Relaxed structures: P4/mmm MnPd(110) on Fddd TiSi2(010)

4 cells of MnPd(110) on 3 of TiSi2(010), with [1-12] along [30-1]; the film is strained by +4.3% and +1.1% in the plane and −2.9% along its normal. The learned potential PET-MAD placed the film on the substrate, for up to three pairs of terminations. DFT then relaxed up to 6 Å on each side of the interface, with the rest of the substrate held and the rest of the film rigid, and the same atoms of each slab alone.

The interface (24 Mn, 24 Pd, 36 Si and 18 Ti atoms), relaxed in r2SCAN+rVV10:
102
Lattice="7.1659 4.2541 0 -7.1659 4.2541 0 0 0 35.84" pbc="T T F"
Si -1.204 2.115 6.631
Si -3.593 6.37 6.631
Si 1.184 6.37 6.631
Ti -7.161 4.252 7.165
Ti -2.383 4.252 7.165
Ti 2.394 4.252 7.165
Si -3.583 2.13 7.907
Si 1.194 2.13 7.907
Si -1.194 6.384 7.907
Si -4.775 4.255 8.311
Si 0.002 4.255 8.311
Si 4.779 4.255 8.311
Ti -1.197 2.128 9.239
Ti 3.581 2.128 9.239
Ti 1.192 6.383 9.239
Si -0.001 0.001 9.921
Si -2.389 4.255 9.921
Si 2.388 4.255 9.921
Si 1.191 2.126 10.479
Si -1.198 6.38 10.479
Si 3.579 6.38 10.479
Ti -4.777 4.255 11.212
Ti 0 4.255 11.212
Ti 4.777 4.255 11.212
Si -1.194 2.127 11.936
Si 3.583 2.127 11.936
Si 1.194 6.381 11.936
Si 0 0 12.558
Si -2.389 4.254 12.558
Si 2.389 4.254 12.558
Ti 1.192 2.14 13.314
Ti -1.195 6.387 13.314
Ti 3.584 6.373 13.312
Si -4.782 4.248 13.938
Si 4.771 4.247 14.024
Si -0.008 4.263 14.029
Si -1.2 2.12 14.559
Si 3.589 2.131 14.608
Si 1.196 6.384 14.6
Ti 0.008 0.015 15.343
Ti 2.365 4.233 15.343
Ti -2.398 4.248 15.378
Si 3.678 6.187 16.022
Si -1.228 6.435 16.032
Si 1.201 2.164 16.154
Si -4.841 4.27 16.375
Si -0.023 4.394 16.662
Ti -1.198 2.267 17.238
Si 4.947 4.143 17.209
Ti -3.528 6.179 17.374
Ti 1.247 6.45 17.381
Si 0.224 0.378 17.994
Si -3.469 3.186 18.044
Si 2.178 3.981 17.964
Mn 0.02 4.811 19.419
Pd 1.019 2.242 19.452
Pd -0.807 7.4 19.572
Mn -1.758 1.667 19.713
Mn -5.268 3.924 19.722
Pd -2.607 4.621 19.687
Pd 2.711 5.589 19.702
Mn 3.717 2.998 19.8
Mn 0.07 0.708 21.557
Mn -3.495 2.897 21.631
Pd -0.805 3.385 21.591
Mn 1.827 3.912 21.586
Pd -4.424 5.542 21.648
Pd 0.942 6.552 21.643
Pd 4.553 4.48 21.721
Mn -1.701 6.056 21.681
Mn -1.711 1.83 23.604
Pd 0.959 2.325 23.59
Mn 3.641 2.86 23.611
Mn -5.311 3.92 23.583
Pd -2.618 4.458 23.605
Mn 0.069 4.978 23.605
Pd 2.745 5.521 23.6
Pd -0.817 7.667 23.613
Mn 0.07 0.739 25.566
Mn -3.513 2.866 25.566
Pd -0.826 3.397 25.566
Mn 1.861 3.929 25.566
Pd 4.548 4.461 25.566
Pd -4.409 5.524 25.566
Mn -1.722 6.056 25.566
Pd 0.965 6.588 25.566
Mn -1.722 1.802 27.516
Pd 0.965 2.334 27.516
Mn 3.652 2.866 27.516
Mn -5.305 3.929 27.516
Pd -2.618 4.461 27.516
Mn 0.07 4.993 27.516
Pd 2.757 5.524 27.516
Pd -0.826 7.652 27.516
Mn 0.07 0.739 29.467
Mn -3.513 2.866 29.467
Pd -0.826 3.397 29.467
Mn 1.861 3.929 29.467
Pd 4.548 4.461 29.467
Pd -4.409 5.524 29.467
Mn -1.722 6.056 29.467
Pd 0.965 6.588 29.467

The strained slab of P4/mmm MnPd(110) alone (24 Mn and 24 Pd atoms), relaxed in r2SCAN+rVV10:
48
Lattice="7.1659 4.2541 0 -7.1659 4.2541 0 0 0 23.04" pbc="T T F"
Mn -1.48 1.707 6.603
Mn 3.895 2.77 6.603
Mn -5.063 3.834 6.603
Mn 0.312 4.897 6.603
Pd 1.208 2.238 6.699
Pd -2.375 4.365 6.699
Pd 2.999 5.428 6.699
Pd -0.583 7.556 6.699
Mn 0.313 0.643 8.565
Mn -3.27 2.77 8.565
Pd -0.583 3.301 8.577
Mn 2.104 3.833 8.565
Pd 4.791 4.365 8.577
Pd -4.166 5.428 8.577
Mn -1.479 5.96 8.565
Pd 1.208 6.492 8.577
Mn -1.479 1.706 10.534
Pd 1.208 2.238 10.53
Mn 3.895 2.77 10.534
Mn -5.062 3.833 10.534
Pd -2.375 4.365 10.53
Mn 0.312 4.897 10.534
Pd 2.999 5.429 10.53
Pd -0.583 7.556 10.53
Mn 0.312 0.643 12.495
Mn -3.271 2.77 12.495
Pd -0.583 3.302 12.495
Mn 2.104 3.833 12.495
Pd 4.791 4.365 12.495
Pd -4.167 5.429 12.495
Mn -1.479 5.96 12.495
Pd 1.208 6.492 12.495
Mn -1.479 1.706 14.446
Pd 1.208 2.238 14.446
Mn 3.895 2.77 14.446
Mn -5.062 3.833 14.446
Pd -2.375 4.365 14.446
Mn 0.312 4.897 14.446
Pd 2.999 5.429 14.446
Pd -0.583 7.556 14.446
Mn 0.312 0.643 16.396
Mn -3.271 2.77 16.396
Pd -0.583 3.302 16.396
Mn 2.104 3.833 16.396
Pd 4.791 4.365 16.396
Pd -4.167 5.429 16.396
Mn -1.479 5.96 16.396
Pd 1.208 6.492 16.396
